Relaxed structures from a DFT study of Si substituting for Ti at the (011) twin boundary in C54 TiSi2

They can include metastable forms and reference structures, such as a clean host or a free molecule. Learned potentials proposed many of the starting structures, and made any amorphous part.

A periodic cell (Si129Ti63), relaxed in r2SCAN with the first 40 atoms held:
192
Lattice="9.5577 5.9227 0 -9.5577 5.9227 0 0 0 23.9105" pbc="T T T"
Ti -0.637 1.711 0
Ti -4.143 4.672 0
Ti 0.637 4.673 0
Ti 5.416 4.672 0
Ti -5.416 7.634 0
Ti -0.637 7.634 0
Ti 4.142 7.634 0
Ti 0.637 10.595 0
Si -3 2.649 1.154
Si 1.779 2.649 1.154
Si -6.558 5.611 1.154
Si -1.779 5.611 1.154
Si 3 5.611 1.154
Si 7.779 5.611 1.154
Si -3 8.572 1.154
Si 1.779 8.572 1.154
Si 0.604 0.649 1.992
Si -5.383 3.61 1.992
Si -0.604 3.61 1.992
Si 4.175 3.611 1.992
Si -4.175 6.572 1.992
Si 0.604 6.572 1.992
Si 5.383 6.572 1.992
Si -0.604 9.533 1.992
Si 0.604 0.649 21.918
Si -5.383 3.61 21.918
Si -0.604 3.61 21.918
Si 4.175 3.611 21.918
Si -4.175 6.572 21.918
Si 0.604 6.572 21.918
Si 5.383 6.572 21.918
Si -0.604 9.533 21.918
Si -3 2.649 22.756
Si 1.779 2.649 22.756
Si -6.558 5.611 22.756
Si -1.779 5.611 22.756
Si 3 5.611 22.756
Si 7.779 5.611 22.756
Si -3 8.572 22.756
Si 1.779 8.572 22.756
Ti -1.779 1.572 3.026
Ti -3.001 4.533 3.026
Ti 1.779 4.533 3.028
Ti 6.557 4.532 3.027
Ti -6.555 7.495 3.025
Ti -1.778 7.495 3.025
Ti 3 7.495 3.029
Ti 1.778 10.456 3.027
Si 0.593 2.501 3.973
Si -5.366 5.463 3.976
Si -0.59 5.466 3.975
Si 4.191 5.463 3.978
Si -4.189 8.425 3.978
Si 0.586 8.425 3.977
Si 5.366 8.427 3.978
Si -0.591 11.384 3.972
Si -1.788 3.51 5.013
Si 2.996 3.513 5.017
Si -7.767 6.473 5.015
Si -2.989 6.479 5.021
Si 1.786 6.48 5.023
Si 6.563 6.472 5.016
Si -1.787 9.436 5.023
Si 2.993 9.44 5.02
Ti -0.596 1.467 5.962
Ti -4.182 4.437 5.977
Ti 0.6 4.431 5.962
Ti 5.377 4.43 5.98
Ti -5.37 7.392 5.978
Ti -0.596 7.397 5.985
Ti 4.177 7.395 5.975
Ti 0.594 10.36 5.969
Si -2.997 2.387 6.915
Si 1.794 2.389 6.919
Si -6.572 5.349 6.925
Si -1.784 5.348 6.918
Si 2.99 5.351 6.923
Si 7.765 5.351 6.925
Si -2.981 8.31 6.941
Si 1.786 8.322 6.93
Si -0.588 3.36 7.922
Si 0.598 0.446 7.959
Si -5.373 3.407 7.971
Si 4.189 3.407 7.967
Si -4.188 6.362 7.976
Si 0.603 6.381 7.979
Si 5.366 6.366 7.975
Si -0.593 9.344 7.986
Ti -1.791 1.37 8.912
Ti -2.998 4.32 8.914
Ti 1.773 4.325 8.912
Ti 6.577 4.336 8.939
Ti -6.558 7.303 8.924
Ti -1.769 7.271 8.948
Ti 2.987 7.307 8.94
Ti 1.77 10.252 8.931
Si -0.606 5.094 9.777
Si -0.591 11.203 9.924
Si 0.595 2.29 9.958
Si -5.401 5.247 9.952
Si 4.192 5.252 9.958
Si -4.169 8.249 9.958
Si 0.544 8.193 9.981
Si 5.38 8.203 9.952
Si -3.139 6.197 10.748
Si -1.82 3.215 10.806
Si 2.986 3.265 10.803
Si 1.884 6.149 10.798
Si -7.769 6.228 10.801
Si 6.576 6.208 10.806
Si -1.675 9.228 10.821
Si 2.994 9.188 10.813
Si -0.712 6.618 11.686
Ti 0.59 4.221 11.938
Ti -0.63 1.223 11.956
Ti -4.132 4.185 11.958
Ti 5.436 4.169 11.959
Ti -5.386 7.187 11.955
Ti 4.137 7.168 11.959
Ti 0.633 10.164 11.957
Si -1.787 3.243 13.101
Si 2.989 3.27 13.109
Si -7.77 6.228 13.113
Si -3.068 6.221 13.129
Si 1.842 6.178 13.127
Si 6.573 6.212 13.112
Si -1.656 9.186 13.123
Si 2.998 9.201 13.11
Si 0.601 2.302 13.946
Si 4.181 5.262 13.95
Si -0.6 5.206 14.039
Si -5.379 5.271 13.953
Si -4.16 8.244 13.958
Si 0.533 8.218 13.963
Si 5.387 8.216 13.96
Si -0.599 11.205 13.981
Ti -1.786 1.388 14.989
Ti -2.99 4.346 14.977
Ti 1.772 4.339 14.992
Ti 6.573 4.344 14.978
Ti -6.559 7.311 14.986
Ti -1.787 7.297 15.015
Ti 2.99 7.319 14.973
Ti 1.774 10.268 14.99
Si 0.594 0.455 15.948
Si -5.371 3.42 15.935
Si -0.588 3.414 15.939
Si 4.188 3.416 15.941
Si -4.189 6.374 15.936
Si 0.597 6.387 15.924
Si 5.369 6.377 15.933
Si -0.587 9.355 15.941
Si -2.993 2.405 16.983
Si 1.79 2.402 16.983
Si -6.57 5.361 16.987
Si -1.789 5.354 16.992
Si 2.989 5.357 16.985
Si 7.767 5.365 16.985
Si -2.992 8.329 16.987
Si 1.784 8.332 16.98
Ti -0.596 1.483 17.94
Ti -4.183 4.445 17.934
Ti 0.597 4.439 17.942
Ti 5.375 4.446 17.93
Ti -5.374 7.399 17.937
Ti -0.6 7.403 17.925
Ti 4.178 7.402 17.934
Ti 0.597 10.374 17.943
Si -1.789 3.518 18.896
Si 2.993 3.521 18.89
Si -7.769 6.485 18.895
Si -2.992 6.483 18.892
Si 1.786 6.486 18.884
Si 6.565 6.482 18.891
Si -1.787 9.447 18.891
Si 2.993 9.446 18.89
Si 0.591 2.507 19.936
Si -5.367 5.469 19.934
Si -0.59 5.471 19.932
Si 4.19 5.47 19.932
Si -4.191 8.435 19.932
Si 0.586 8.431 19.932
Si 5.367 8.433 19.931
Si -0.591 11.394 19.936
Ti -1.779 1.576 20.883
Ti -3.002 4.535 20.886
Ti 1.778 4.535 20.884
Ti 6.557 4.536 20.885
Ti -6.556 7.499 20.884
Ti -1.778 7.499 20.884
Ti 2.999 7.498 20.88
Ti 1.778 10.458 20.884

A periodic cell (Si129Ti63), relaxed in r2SCAN with the first 40 atoms held:
192
Lattice="9.5577 5.9227 0 -9.5577 5.9227 0 0 0 23.9105" pbc="T T T"
Ti -0.637 1.711 0
Ti -4.143 4.672 0
Ti 0.637 4.673 0
Ti 5.416 4.672 0
Ti -5.416 7.634 0
Ti -0.637 7.634 0
Ti 4.142 7.634 0
Ti 0.637 10.595 0
Si -3 2.649 1.154
Si 1.779 2.649 1.154
Si -6.558 5.611 1.154
Si -1.779 5.611 1.154
Si 3 5.611 1.154
Si 7.779 5.611 1.154
Si -3 8.572 1.154
Si 1.779 8.572 1.154
Si 0.604 0.649 1.992
Si -5.383 3.61 1.992
Si -0.604 3.61 1.992
Si 4.175 3.611 1.992
Si -4.175 6.572 1.992
Si 0.604 6.572 1.992
Si 5.383 6.572 1.992
Si -0.604 9.533 1.992
Si 0.604 0.649 21.918
Si -5.383 3.61 21.918
Si -0.604 3.61 21.918
Si 4.175 3.611 21.918
Si -4.175 6.572 21.918
Si 0.604 6.572 21.918
Si 5.383 6.572 21.918
Si -0.604 9.533 21.918
Si -3 2.649 22.756
Si 1.779 2.649 22.756
Si -6.558 5.611 22.756
Si -1.779 5.611 22.756
Si 3 5.611 22.756
Si 7.779 5.611 22.756
Si -3 8.572 22.756
Si 1.779 8.572 22.756
Ti -1.781 1.574 3.028
Ti -3.001 4.519 3.011
Ti 1.785 4.532 3.029
Ti 6.561 4.534 3.033
Ti -6.555 7.494 3.028
Ti -1.772 7.49 3.013
Ti 3.004 7.489 3.03
Ti 1.778 10.456 3.026
Si 0.588 2.501 3.972
Si -5.373 5.45 3.966
Si -0.584 5.457 3.966
Si 4.202 5.455 3.991
Si -4.183 8.415 3.964
Si 0.594 8.424 3.967
Si 5.362 8.417 3.979
Si -0.584 11.397 3.974
Si -2.989 6.402 4.944
Si -1.789 3.519 5.018
Si 2.989 3.506 5.021
Si -7.769 6.482 5.025
Si 1.79 6.478 5.013
Si 6.568 6.485 5.044
Si -1.762 9.447 5.006
Si 2.996 9.435 5.026
Ti -0.594 1.481 5.982
Ti -4.194 4.428 5.978
Ti 0.594 4.442 5.978
Ti 5.397 4.4 6.002
Ti -5.376 7.373 5.962
Ti -0.592 7.388 5.96
Ti 4.204 7.388 5.999
Ti 0.596 10.369 5.982
Si -2.989 8.104 6.71
Si -2.988 2.391 6.919
Si 1.775 2.382 6.924
Si -6.567 5.335 6.935
Si -1.797 5.352 6.928
Si 2.984 5.377 6.925
Si 1.804 8.309 6.921
Si 7.794 5.383 6.955
Si 4.044 3.363 7.874
Si -0.481 9.265 7.935
Si 0.586 0.469 7.992
Si -5.355 3.396 7.994
Si -0.59 3.427 7.981
Si -4.222 6.357 7.995
Si 0.575 6.378 7.983
Si 5.437 6.367 8.055
Si -3.057 9.816 8.381
Ti -1.771 1.428 8.946
Ti -3.006 4.342 8.933
Ti 1.795 4.356 8.934
Ti 3.018 7.283 8.931
Ti -1.819 7.365 8.911
Ti 1.754 10.271 8.94
Ti -6.557 7.312 8.951
Si 0.593 2.326 9.975
Si -5.397 5.271 9.985
Si -0.622 5.304 9.97
Si 0.587 8.239 9.99
Si 5.399 8.22 10.001
Si -4.193 8.274 10.014
Si -0.589 11.257 10.005
Si 4.139 5.303 10.057
Si -1.789 3.29 10.821
Si 2.98 3.269 10.826
Si -7.801 6.239 10.817
Si -3.021 6.244 10.8
Si 1.782 6.238 10.817
Si 6.578 6.153 10.788
Si 2.992 9.195 10.81
Si -1.909 9.318 10.777
Ti -0.646 1.271 11.979
Ti -4.156 4.216 11.972
Ti 0.619 4.223 11.969
Ti 5.39 4.217 12.015
Ti -5.431 7.167 11.976
Ti -0.665 7.199 11.958
Ti 4.136 7.191 11.985
Ti 0.611 10.13 11.963
Si -1.788 3.287 13.126
Si 2.988 3.277 13.128
Si -7.81 6.237 13.129
Si 1.764 6.242 13.123
Si -3.016 6.256 13.105
Si 6.551 6.268 13.108
Si -1.78 9.205 13.111
Si 2.984 9.212 13.121
Si 0.592 2.323 13.967
Si -5.397 5.28 13.962
Si -0.621 5.289 13.952
Si 4.158 5.287 13.976
Si -4.193 8.233 13.973
Si 0.586 8.233 13.966
Si 5.37 8.247 13.974
Si -0.624 11.204 13.96
Ti -1.789 1.398 14.996
Ti -3.012 4.36 14.993
Ti 1.766 4.355 14.997
Ti 6.543 4.357 14.982
Ti -6.571 7.314 14.989
Ti -1.793 7.316 14.992
Ti 2.985 7.323 14.989
Ti 1.762 10.273 14.997
Si 0.578 0.46 15.943
Si -5.38 3.419 15.949
Si -0.602 3.421 15.949
Si -4.202 6.382 15.946
Si 0.576 6.384 15.942
Si 5.359 6.384 15.948
Si -0.604 9.342 15.942
Si 4.174 3.417 15.95
Si -3.002 2.411 16.987
Si 1.778 2.406 16.988
Si -6.577 5.369 16.987
Si -1.797 5.369 16.987
Si 2.981 5.371 16.986
Si 7.758 5.367 16.985
Si -3.001 8.332 16.985
Si 1.777 8.329 16.988
Ti -0.605 1.483 17.941
Ti -4.191 4.45 17.938
Ti 0.589 4.45 17.937
Ti 5.366 4.449 17.937
Ti -5.383 7.405 17.944
Ti -0.605 7.405 17.942
Ti 4.174 7.405 17.944
Ti 0.587 10.372 17.935
Si -1.793 3.525 18.893
Si 2.986 3.524 18.894
Si -7.777 6.485 18.893
Si -2.997 6.486 18.893
Si 1.781 6.487 18.893
Si 6.56 6.486 18.892
Si -1.794 9.448 18.892
Si 2.985 9.448 18.893
Si 0.586 2.512 19.933
Si -5.373 5.471 19.936
Si -0.594 5.471 19.936
Si 4.185 5.472 19.935
Si -4.193 8.435 19.934
Si 0.586 8.435 19.933
Si 5.365 8.435 19.933
Si -0.594 11.394 19.935
Ti -1.781 1.577 20.883
Ti -3.003 4.536 20.888
Ti 1.776 4.536 20.888
Ti 6.555 4.536 20.888
Ti -6.56 7.501 20.884
Ti -1.78 7.501 20.883
Ti 2.998 7.5 20.884
Ti 1.776 10.459 20.888

A slab (Si129Ti63), relaxed in r2SCAN with the first 40 atoms held:
192
Lattice="9.5577 5.9227 0 -9.5577 5.9227 0 0 0 36.36" pbc="T T F"
Si 0.636 0.672 14.702
Si -5.349 3.63 14.705
Si -0.57 3.63 14.705
Si 4.209 3.63 14.705
Si -4.143 6.595 14.702
Si 0.636 6.595 14.702
Si 5.415 6.595 14.702
Si -0.57 9.553 14.705
Si -2.964 2.669 15.547
Si 1.815 2.669 15.547
Si -6.527 5.633 15.548
Si -1.748 5.633 15.548
Si 3.031 5.633 15.548
Si 7.81 5.633 15.548
Si -2.964 8.592 15.547
Si 1.815 8.592 15.547
Ti -0.604 1.732 16.701
Ti -4.108 4.691 16.7
Ti 0.671 4.692 16.7
Ti 5.45 4.691 16.7
Ti -5.383 7.656 16.701
Ti -0.604 7.655 16.701
Ti 4.175 7.655 16.701
Ti 0.671 10.614 16.7
Si -2.963 2.673 17.856
Si 1.816 2.673 17.856
Si -6.526 5.635 17.856
Si -1.747 5.635 17.856
Si 3.032 5.635 17.856
Si 7.811 5.635 17.856
Si -2.963 8.596 17.856
Si 1.816 8.596 17.856
Si 0.637 0.671 18.694
Si -5.348 3.632 18.695
Si -0.569 3.632 18.695
Si 4.21 3.632 18.695
Si -4.142 6.594 18.694
Si 0.637 6.594 18.694
Si 5.416 6.594 18.694
Si -0.569 9.555 18.695
Si -0.214 3.078 6.498
Si 4.565 3.078 6.498
Si -0.214 9.001 6.498
Si 4.564 9.001 6.498
Si -5.43 5.34 6.906
Si -0.651 5.34 6.906
Si 4.128 5.34 6.906
Si -0.651 11.263 6.906
Ti -2.95 4.286 7.746
Ti 1.828 4.286 7.746
Ti 6.607 4.286 7.746
Ti 1.828 10.209 7.746
Ti -1.768 1.413 7.801
Ti -6.547 7.336 7.801
Ti -1.768 7.336 7.801
Ti 3.011 7.336 7.801
Si -8.89 6.335 8.734
Si -4.111 6.335 8.734
Si 0.668 6.335 8.734
Si 5.447 6.335 8.734
Si -5.333 3.397 8.818
Si -0.554 3.397 8.818
Si 4.225 3.397 8.818
Si -0.554 9.32 8.818
Si -2.967 2.441 9.727
Si 1.812 2.441 9.727
Si -6.502 5.354 9.726
Si -1.723 5.354 9.726
Si 3.056 5.354 9.726
Si 7.835 5.354 9.726
Si -2.967 8.363 9.727
Si 1.812 8.364 9.727
Ti -0.564 1.477 10.703
Ti -4.131 4.471 10.728
Ti 0.647 4.471 10.728
Ti 5.426 4.471 10.728
Ti -5.343 7.4 10.703
Ti -0.564 7.4 10.703
Ti 4.215 7.4 10.703
Ti 0.648 10.394 10.728
Si -1.753 3.527 11.686
Si 3.026 3.527 11.686
Si -7.726 6.507 11.668
Si -2.947 6.507 11.668
Si 1.831 6.507 11.668
Si 6.61 6.507 11.668
Si -1.753 9.45 11.686
Si 3.026 9.45 11.686
Si 0.622 2.518 12.719
Si -5.333 5.48 12.723
Si -0.554 5.48 12.723
Si 4.224 5.48 12.723
Si -4.157 8.44 12.719
Si 0.621 8.44 12.719
Si 5.4 8.44 12.719
Si -0.554 11.403 12.723
Ti -1.749 1.593 13.67
Ti -2.965 4.554 13.672
Ti 1.814 4.553 13.672
Ti 6.593 4.554 13.672
Ti -6.528 7.516 13.67
Ti -1.749 7.516 13.67
Ti 3.03 7.516 13.671
Ti 1.814 10.476 13.672
Ti -1.743 1.595 19.729
Ti -2.967 4.556 19.728
Ti 1.813 4.556 19.729
Ti 6.592 4.556 19.73
Ti -6.524 7.518 19.73
Ti -1.744 7.519 19.731
Ti 3.035 7.517 19.728
Ti 1.813 10.48 19.728
Si 0.624 2.527 20.681
Si -5.335 5.49 20.686
Si -0.556 5.486 20.679
Si 4.224 5.491 20.681
Si -4.157 8.45 20.684
Si 0.627 8.453 20.681
Si 5.4 8.45 20.68
Si -0.553 11.412 20.681
Si -1.756 3.537 21.721
Si 3.027 3.537 21.721
Si -7.736 6.499 21.726
Si -2.959 6.496 21.721
Si 1.824 6.494 21.717
Si 6.6 6.506 21.722
Si -1.754 9.468 21.726
Si 3.025 9.462 21.723
Ti -0.559 1.501 22.681
Ti -4.15 4.461 22.683
Ti 0.629 4.456 22.677
Ti 5.41 4.466 22.677
Ti -5.341 7.415 22.684
Ti -0.566 7.418 22.667
Ti 4.218 7.42 22.682
Ti 0.628 10.386 22.685
Si -2.95 2.42 23.635
Si 1.832 2.426 23.63
Si -6.542 5.371 23.64
Si -1.762 5.378 23.637
Si 3.023 5.384 23.637
Si 7.794 5.393 23.633
Si -2.963 8.342 23.626
Si 1.826 8.346 23.627
Si 0.618 6.352 24.637
Si 0.637 0.468 24.682
Si -5.331 3.435 24.69
Si -0.563 3.44 24.681
Si 4.226 3.435 24.675
Si -4.143 6.376 24.671
Si 5.418 6.391 24.678
Si -0.58 9.371 24.662
Ti -6.526 7.328 25.623
Ti -1.757 7.334 25.625
Ti 3.038 7.333 25.631
Ti -1.748 1.417 25.657
Ti -2.947 4.335 25.656
Ti 1.829 4.362 25.656
Ti 6.617 4.35 25.659
Ti 1.812 10.249 25.657
Si 0.629 8.111 26.466
Si 0.638 2.335 26.636
Si -5.37 5.293 26.634
Si -0.59 5.306 26.643
Si 4.22 5.28 26.606
Si -4.143 8.229 26.645
Si -0.576 11.212 26.612
Si 5.436 8.22 26.666
Si -7.734 6.332 27.535
Si -2.961 6.261 27.542
Si 1.832 6.295 27.524
Si 3.026 3.286 27.626
Si 6.616 6.249 27.568
Si -1.855 9.184 27.626
Si 3.161 9.178 27.608
Si -1.732 3.291 27.664
Si 0.697 9.918 28.248
Ti -0.54 1.241 28.643
Ti -4.182 4.283 28.579
Ti 0.653 4.301 28.581
Ti 5.36 4.265 28.626
Ti -5.402 7.129 28.616
Ti -0.572 7.22 28.581
Ti 4.223 7.081 28.674
Si -3.047 2.332 29.518
Si -3.055 8.148 29.495
Si 1.842 2.333 29.582
Si 3.022 4.606 29.72
Si -7.544 5.901 29.822
Si -2.484 5.876 29.816
Si 1.734 6.57 29.828
Si 6.878 6.001 29.888

A slab (Si129Ti63), relaxed in r2SCAN with the first 40 atoms held:
192
Lattice="9.5577 5.9227 0 -9.5577 5.9227 0 0 0 36.36" pbc="T T F"
Si 0.636 0.672 14.702
Si -5.349 3.63 14.705
Si -0.57 3.63 14.705
Si 4.209 3.63 14.705
Si -4.143 6.595 14.702
Si 0.636 6.595 14.702
Si 5.415 6.595 14.702
Si -0.57 9.553 14.705
Si -2.964 2.669 15.547
Si 1.815 2.669 15.547
Si -6.527 5.633 15.548
Si -1.748 5.633 15.548
Si 3.031 5.633 15.548
Si 7.81 5.633 15.548
Si -2.964 8.592 15.547
Si 1.815 8.592 15.547
Ti -0.604 1.732 16.701
Ti -4.108 4.691 16.7
Ti 0.671 4.692 16.7
Ti 5.45 4.691 16.7
Ti -5.383 7.656 16.701
Ti -0.604 7.655 16.701
Ti 4.175 7.655 16.701
Ti 0.671 10.614 16.7
Si -2.963 2.673 17.856
Si 1.816 2.673 17.856
Si -6.526 5.635 17.856
Si -1.747 5.635 17.856
Si 3.032 5.635 17.856
Si 7.811 5.635 17.856
Si -2.963 8.596 17.856
Si 1.816 8.596 17.856
Si 0.637 0.671 18.694
Si -5.348 3.632 18.695
Si -0.569 3.632 18.695
Si 4.21 3.632 18.695
Si -4.142 6.594 18.694
Si 0.637 6.594 18.694
Si 5.416 6.594 18.694
Si -0.569 9.555 18.695
Si -0.214 3.078 6.499
Si 4.564 3.078 6.498
Si -0.214 9.001 6.498
Si 4.565 9.001 6.498
Si -5.43 5.34 6.906
Si -0.651 5.34 6.906
Si 4.128 5.34 6.906
Si -0.651 11.263 6.906
Ti -2.95 4.286 7.746
Ti 1.828 4.286 7.746
Ti 6.607 4.286 7.747
Ti 1.829 10.209 7.746
Ti -1.768 1.413 7.801
Ti -6.546 7.336 7.801
Ti -1.767 7.336 7.801
Ti 3.011 7.336 7.801
Si -8.89 6.335 8.734
Si -4.111 6.335 8.734
Si 0.668 6.335 8.734
Si 5.447 6.335 8.734
Si -5.333 3.397 8.818
Si -0.554 3.397 8.818
Si 4.225 3.397 8.818
Si -0.554 9.32 8.818
Si -2.967 2.441 9.727
Si 1.812 2.441 9.727
Si -6.502 5.354 9.726
Si -1.723 5.354 9.725
Si 3.056 5.354 9.726
Si 7.834 5.354 9.726
Si -2.967 8.363 9.727
Si 1.812 8.364 9.727
Ti -0.564 1.477 10.703
Ti -4.131 4.471 10.728
Ti 0.648 4.471 10.728
Ti 5.426 4.471 10.728
Ti -5.343 7.4 10.703
Ti -0.564 7.4 10.703
Ti 4.215 7.4 10.703
Ti 0.648 10.394 10.728
Si -1.753 3.527 11.686
Si 3.026 3.527 11.686
Si -7.726 6.507 11.668
Si -2.948 6.507 11.668
Si 1.831 6.507 11.668
Si 6.61 6.507 11.669
Si -1.753 9.45 11.686
Si 3.027 9.45 11.686
Si 0.622 2.517 12.719
Si -5.333 5.481 12.723
Si -0.554 5.481 12.723
Si 4.224 5.48 12.723
Si -4.157 8.44 12.719
Si 0.621 8.44 12.719
Si 5.401 8.44 12.719
Si -0.554 11.403 12.723
Ti -1.749 1.593 13.671
Ti -2.965 4.554 13.672
Ti 1.814 4.553 13.672
Ti 6.593 4.554 13.673
Ti -6.528 7.516 13.67
Ti -1.749 7.516 13.671
Ti 3.03 7.516 13.67
Ti 1.814 10.476 13.672
Ti -1.746 1.596 19.73
Ti -2.966 4.555 19.728
Ti 1.812 4.556 19.728
Ti 6.591 4.555 19.73
Ti -6.522 7.517 19.73
Ti -1.744 7.518 19.729
Ti 3.036 7.516 19.726
Ti 1.813 10.48 19.726
Si 0.622 2.526 20.681
Si -5.333 5.487 20.682
Si -0.556 5.489 20.679
Si 4.224 5.487 20.686
Si -4.156 8.449 20.683
Si 5.402 8.45 20.685
Si 0.625 8.453 20.68
Si -0.556 11.409 20.679
Si -1.757 3.537 21.723
Si 3.02 3.531 21.721
Si -7.739 6.501 21.723
Si -2.958 6.5 21.72
Si 1.822 6.497 21.715
Si 6.6 6.496 21.724
Si -1.756 9.461 21.726
Si 3.027 9.464 21.717
Ti -0.563 1.494 22.679
Ti -4.149 4.465 22.689
Ti 0.63 4.455 22.674
Ti 5.41 4.455 22.686
Ti -5.342 7.419 22.681
Ti -0.564 7.421 22.672
Ti 4.218 7.423 22.684
Ti 0.626 10.386 22.679
Si -2.947 2.426 23.642
Si 1.822 2.413 23.639
Si -6.54 5.377 23.631
Si -1.766 5.392 23.633
Si 3.027 5.376 23.625
Si 7.794 5.379 23.639
Si -2.95 8.335 23.642
Si 1.826 8.351 23.615
Si 0.64 6.392 24.644
Si 0.62 0.455 24.683
Si -5.334 3.434 24.684
Si -0.557 3.417 24.66
Si 4.202 3.417 24.675
Si -4.163 6.394 24.682
Si 5.428 6.374 24.674
Si -0.565 9.362 24.682
Ti -1.738 1.401 25.65
Ti 1.815 4.369 25.636
Ti 3.04 7.303 25.598
Ti 1.822 10.285 25.645
Ti 6.613 4.315 25.652
Ti -2.957 4.363 25.654
Ti -6.564 7.313 25.655
Ti -1.754 7.331 25.677
Si -0.573 5.206 26.5
Si 0.728 8.195 26.491
Si 0.636 2.353 26.634
Si -5.385 5.279 26.637
Si 4.229 5.272 26.565
Si 5.444 8.227 26.637
Si -4.186 8.276 26.667
Si -0.573 11.172 26.684
Si 6.635 6.241 27.543
Si -3.112 6.264 27.546
Si 3.068 9.15 27.537
Si -1.755 3.329 27.643
Si 2.002 6.256 27.618
Si 2.992 3.396 27.745
Si -7.821 6.217 27.667
Si -1.828 9.279 27.798
Si -0.588 7.128 28.212
Ti 0.702 9.945 28.528
Ti -0.613 1.314 28.584
Ti 0.627 4.313 28.553
Ti 5.324 4.306 28.631
Ti -5.398 7.195 28.612
Ti -4.271 4.256 28.682
Ti 4.333 7.103 28.658
Si 1.748 2.072 29.361
Si -2.99 2.336 29.505
Si 2.877 5.09 29.541
Si -6.642 5.218 29.509
Si -3.338 8.303 29.752
Si 2.765 8.835 29.833
Si 6.921 6.013 29.872
Si -3.03 6.073 29.951
